Relaxed point defects in CaSn4Te5 (R-3m)

Each is one defect in a periodic cell, named by the atoms that it adds and removes. Nearby atoms may have rearranged, and its site needn't be the most stable one. Unless it was free, the lattice is the bulk crystal's, which may come from another functional.

Te in place of one Ca atom (Ca15Sn64Te81, charge +2), relaxed in r2SCAN:
160
Lattice="-18.0598 0 0 -9.0299 -15.6402 0 -9.0299 5.2134 18.476" pbc="T T T"
Ca -22.571 -15.633 0.006
Ca -15.8 -11.731 0.002
Ca -11.295 -11.728 0.009
Ca -6.769 -11.714 -0.001
Ca -13.545 -7.82 0
Ca -9.029 -7.829 0.005
Ca -4.515 -7.82 0
Ca -20.32 -3.926 0.001
Ca -6.768 -3.908 0.004
Ca -9.03 0 0
Te 0 0 0.001
Te -24.881 -14.335 1.826
Te -18.061 -2.508 1.786
Te -20.318 -14.33 1.858
Te -15.799 -14.327 1.864
Te -11.321 -14.322 1.886
Te -22.578 -10.419 1.86
Te -18.067 -10.413 1.852
Te -13.55 -10.414 1.861
Te -9.034 -10.421 1.867
Te -20.323 -6.506 1.859
Te -15.805 -6.497 1.858
Te -11.286 -6.505 1.868
Te -6.776 -6.507 1.872
Te -13.547 -2.593 1.86
Te -9.033 -2.601 1.867
Te -4.512 -2.596 1.865
Sn -18.065 -13.055 3.717
Sn -24.834 -9.132 3.73
Sn -20.33 -9.136 3.721
Sn -15.807 -9.131 3.719
Sn -11.306 -9.132 3.726
Sn -22.573 -5.234 3.737
Sn -13.554 -5.228 3.732
Sn -9.04 -5.228 3.727
Sn -11.287 -1.309 3.733
Sn -6.785 -1.316 3.724
Sn -13.539 -13.064 3.752
Sn -27.097 -13.033 3.773
Sn -22.586 -13.04 3.759
Sn -18.061 -5.248 3.771
Sn -20.341 -1.311 3.765
Sn -15.788 -1.323 3.766
Te -20.354 -11.748 5.522
Te -15.796 -11.734 5.537
Te -18.061 -7.767 5.527
Te -24.824 -11.738 5.571
Te -11.294 -11.732 5.574
Te -22.576 -7.815 5.571
Te -13.547 -7.813 5.568
Te -9.031 -7.826 5.578
Te -20.313 -3.894 5.573
Te -15.808 -3.895 5.567
Te -11.292 -3.899 5.579
Te -6.766 -3.897 5.579
Te -18.058 0.007 5.588
Te -13.556 0.007 5.565
Te -9.027 0.009 5.57
Te -4.51 0.011 5.568
Sn -27.096 -10.414 7.396
Sn -22.57 -10.426 7.411
Sn -18.04 -10.443 7.446
Sn -13.546 -10.425 7.409
Sn -24.844 -6.518 7.394
Sn -20.328 -6.517 7.41
Sn -15.796 -6.521 7.414
Sn -11.286 -6.52 7.399
Sn -22.602 -2.622 7.408
Sn -18.06 -2.625 7.405
Sn -13.529 -2.62 7.419
Sn -9.035 -2.621 7.398
Sn -20.323 1.303 7.398
Sn -15.796 1.296 7.406
Sn -11.289 1.286 7.412
Sn -6.781 1.303 7.409
Te -18.066 -13.019 9.204
Te -29.348 -9.136 9.231
Te -24.83 -9.131 9.232
Te -20.307 -9.123 9.208
Te -15.819 -9.124 9.204
Te -22.574 -5.212 9.237
Te -18.06 -5.214 9.238
Te -13.545 -5.215 9.239
Te -9.03 -5.214 9.238
Te -11.29 -1.296 9.244
Te -6.773 -1.291 9.245
Te -13.545 2.606 9.238
Te -4.515 2.607 9.238
Te -20.3 -1.303 9.272
Te -15.812 -1.305 9.268
Te -18.054 2.591 9.272
Sn -18.079 0.017 11.032
Sn -29.338 -11.729 11.067
Sn -24.831 -11.713 11.064
Sn -20.324 -11.723 11.07
Sn -15.797 -11.731 11.078
Sn -27.085 -7.806 11.078
Sn -22.591 -7.806 11.058
Sn -18.06 -7.802 11.072
Sn -13.517 -7.804 11.07
Sn -24.833 -3.907 11.077
Sn -20.324 -3.906 11.062
Sn -15.792 -3.91 11.067
Sn -11.275 -3.909 11.082
Sn -22.574 -0.002 11.066
Sn -13.549 -0.001 11.065
Sn -9.024 -0.013 11.08
Te -31.61 -10.439 12.908
Te -27.093 -10.436 12.906
Te -22.564 -10.433 12.911
Te -18.062 -10.434 12.888
Te -29.353 -6.53 12.896
Te -24.829 -6.528 12.897
Te -20.312 -6.532 12.909
Te -15.807 -6.533 12.903
Te -18.059 -2.659 12.949
Te -27.089 -2.601 12.898
Te -22.573 -2.614 12.908
Te -13.544 -2.613 12.905
Te -24.827 1.305 12.902
Te -20.323 1.306 12.938
Te -11.296 1.311 12.905
Te -15.766 1.32 12.954
Sn -24.833 -9.118 14.743
Sn -20.332 -9.104 14.711
Sn -15.779 -9.117 14.711
Sn -27.08 -5.198 14.749
Sn -22.566 -5.199 14.745
Sn -18.059 -5.179 14.707
Sn -13.547 -5.193 14.739
Sn -24.814 -1.296 14.749
Sn -11.286 -1.295 14.745
Sn -22.581 2.638 14.725
Sn -13.535 2.613 14.718
Sn -9.023 2.606 14.704
Sn -29.335 -9.111 14.753
Sn -20.313 -1.296 14.757
Sn -15.789 -1.291 14.755
Sn -18.055 2.628 14.758
Te -31.608 -7.832 16.611
Te -27.088 -7.826 16.609
Te -22.573 -7.834 16.616
Te -29.344 -3.921 16.603
Te -24.834 -3.921 16.607
Te -20.316 -3.93 16.618
Te -15.798 -3.921 16.617
Te -27.086 -0.006 16.609
Te -22.571 -0.013 16.615
Te -18.054 -0.014 16.624
Te -13.542 -0.008 16.616
Te -24.798 3.894 16.59
Te -20.321 3.9 16.611
Te -15.802 3.903 16.617
Te -18.058 -7.919 16.691
Te -11.24 3.909 16.651
Ca -29.353 -6.52 18.472
Ca -27.092 -2.598 18.471
Ca -24.825 1.3 18.467
Ca -20.32 1.304 18.474
Ca -13.549 5.206 18.471

Te in place of one Sn atom (Ca16Sn63Te81, charge +2), relaxed in r2SCAN:
160
Lattice="-18.0598 0 0 -9.0299 -15.6402 0 -9.0299 5.2134 18.476" pbc="T T T"
Ca -20.318 -11.732 0.002
Ca -15.804 -11.731 0
Ca -13.547 -0.003 0
Te -24.846 -14.324 1.844
Te -11.294 -14.324 1.845
Te -18.071 -2.589 1.844
Te -20.321 -14.33 1.864
Te -15.804 -14.328 1.867
Te -22.585 -10.413 1.86
Te -18.063 -10.413 1.858
Te -13.543 -10.416 1.864
Te -9.034 -10.403 1.863
Te -20.323 -6.502 1.86
Te -15.8 -6.5 1.862
Te -11.278 -6.496 1.894
Te -6.783 -6.499 1.887
Te -13.542 -2.599 1.865
Te -9.037 -2.607 1.887
Te -4.533 -2.593 1.865
Sn -27.099 -13.057 3.71
Sn -22.572 -13.035 3.719
Sn -13.574 -13.041 3.721
Sn -24.821 -9.144 3.739
Sn -11.32 -9.146 3.734
Sn -22.565 -5.245 3.733
Sn -18.072 -5.25 3.718
Sn -13.573 -5.237 3.738
Sn -9.05 -5.237 3.693
Sn -20.317 -1.31 3.709
Sn -15.825 -1.308 3.715
Sn -11.295 -1.298 3.74
Sn -6.788 -1.297 3.734
Sn -18.071 -13.035 3.755
Sn -20.321 -9.141 3.753
Sn -15.819 -9.137 3.756
Te -24.845 -11.724 5.577
Te -20.324 -11.727 5.565
Te -15.803 -11.726 5.564
Te -11.281 -11.72 5.577
Te -22.58 -7.815 5.57
Te -18.064 -7.813 5.562
Te -13.544 -7.813 5.57
Te -9.028 -7.835 5.602
Te -20.325 -3.902 5.57
Te -15.798 -3.899 5.574
Te -11.3 -3.897 5.595
Te -6.751 -3.893 5.603
Te -18.063 0.006 5.557
Te -13.553 -0.008 5.574
Te -9.035 0.003 5.571
Te -4.522 -0.003 5.572
Sn -18.068 -2.655 7.349
Sn -22.625 -2.638 7.348
Sn -20.362 1.318 7.348
Sn -27.111 -10.392 7.364
Sn -22.575 -10.432 7.416
Sn -18.067 -10.435 7.408
Sn -13.559 -10.427 7.41
Sn -24.831 -6.528 7.437
Sn -20.325 -6.531 7.412
Sn -15.812 -6.531 7.411
Sn -11.303 -6.526 7.439
Sn -13.521 -2.646 7.362
Sn -9.036 -2.603 7.434
Sn -15.774 1.314 7.35
Sn -11.287 1.301 7.414
Sn -6.786 1.302 7.412
Te -27.083 -13.031 9.233
Te -22.577 -13.032 9.236
Te -13.547 -13.03 9.236
Te -24.839 -9.12 9.234
Te -20.32 -9.121 9.238
Te -15.804 -9.12 9.238
Te -11.284 -9.12 9.232
Te -22.577 -5.211 9.236
Te -18.062 -5.211 9.235
Te -13.544 -5.211 9.233
Te -9.032 -5.213 9.236
Te -15.806 -1.294 9.24
Te -11.293 -1.304 9.237
Te -6.773 -1.305 9.235
Te -9.033 2.607 9.238
Te -20.282 -1.28 9.274
Te -18.062 0.022 10.907
Sn -22.584 -7.804 11.048
Sn -29.362 -11.716 11.088
Sn -24.81 -11.702 11.089
Sn -20.312 -11.721 11.06
Sn -15.809 -11.72 11.055
Sn -27.086 -7.805 11.08
Sn -18.062 -7.82 11.059
Sn -13.536 -7.803 11.051
Sn -24.834 -3.903 11.077
Sn -20.322 -3.93 11.083
Sn -15.808 -3.915 11.083
Sn -11.283 -3.903 11.078
Sn -22.602 0.018 11.081
Sn -13.52 0.014 11.082
Sn -9.031 -0.006 11.053
Te -31.607 -10.438 12.909
Te -27.093 -10.43 12.911
Te -22.573 -10.434 12.91
Te -18.058 -10.428 12.905
Te -29.349 -6.521 12.907
Te -24.829 -6.519 12.907
Te -20.313 -6.522 12.91
Te -15.808 -6.521 12.91
Te -27.089 -2.611 12.907
Te -22.575 -2.611 12.91
Te -18.064 -2.609 12.888
Te -13.547 -2.613 12.909
Te -24.829 1.306 12.91
Te -20.315 1.294 12.885
Te -15.829 1.285 12.86
Te -11.288 1.306 12.91
Sn -29.337 -9.1 14.741
Sn -24.831 -9.1 14.742
Sn -20.317 -9.106 14.714
Sn -15.798 -9.11 14.721
Sn -27.084 -5.202 14.728
Sn -22.581 -5.202 14.74
Sn -18.047 -5.206 14.702
Sn -13.527 -5.205 14.74
Sn -24.832 -1.299 14.74
Sn -11.276 -1.3 14.739
Sn -22.583 2.637 14.714
Sn -13.526 2.629 14.711
Sn -9.026 2.61 14.715
Sn -20.327 -1.301 14.762
Sn -15.787 -1.298 14.753
Sn -18.056 2.634 14.757
Te -31.607 -7.837 16.615
Te -27.085 -7.835 16.62
Te -22.566 -7.834 16.615
Te -18.058 -7.822 16.593
Te -29.343 -3.923 16.619
Te -24.826 -3.923 16.619
Te -20.309 -3.919 16.613
Te -15.805 -3.92 16.608
Te -27.085 -0.007 16.614
Te -22.564 -0.016 16.618
Te -18.058 -0.014 16.629
Te -13.545 -0.013 16.613
Te -24.818 3.888 16.6
Te -20.315 3.896 16.615
Te -15.803 3.895 16.614
Te -11.312 3.88 16.588
Ca -18.071 -10.43 18.452
Ca -20.313 -6.512 18.469
Ca -15.807 -6.515 18.467
Ca -27.087 -2.608 18.471
Ca -22.574 -2.61 18.468
Ca -18.056 -2.612 18.473
Ca -13.546 -2.61 18.463
Ca -24.828 1.304 18.473
Ca -20.321 1.307 18.471
Ca -15.799 1.304 18.47
Ca -11.297 1.299 18.471
Ca -18.063 5.212 18.47
Ca -13.555 5.21 18.47
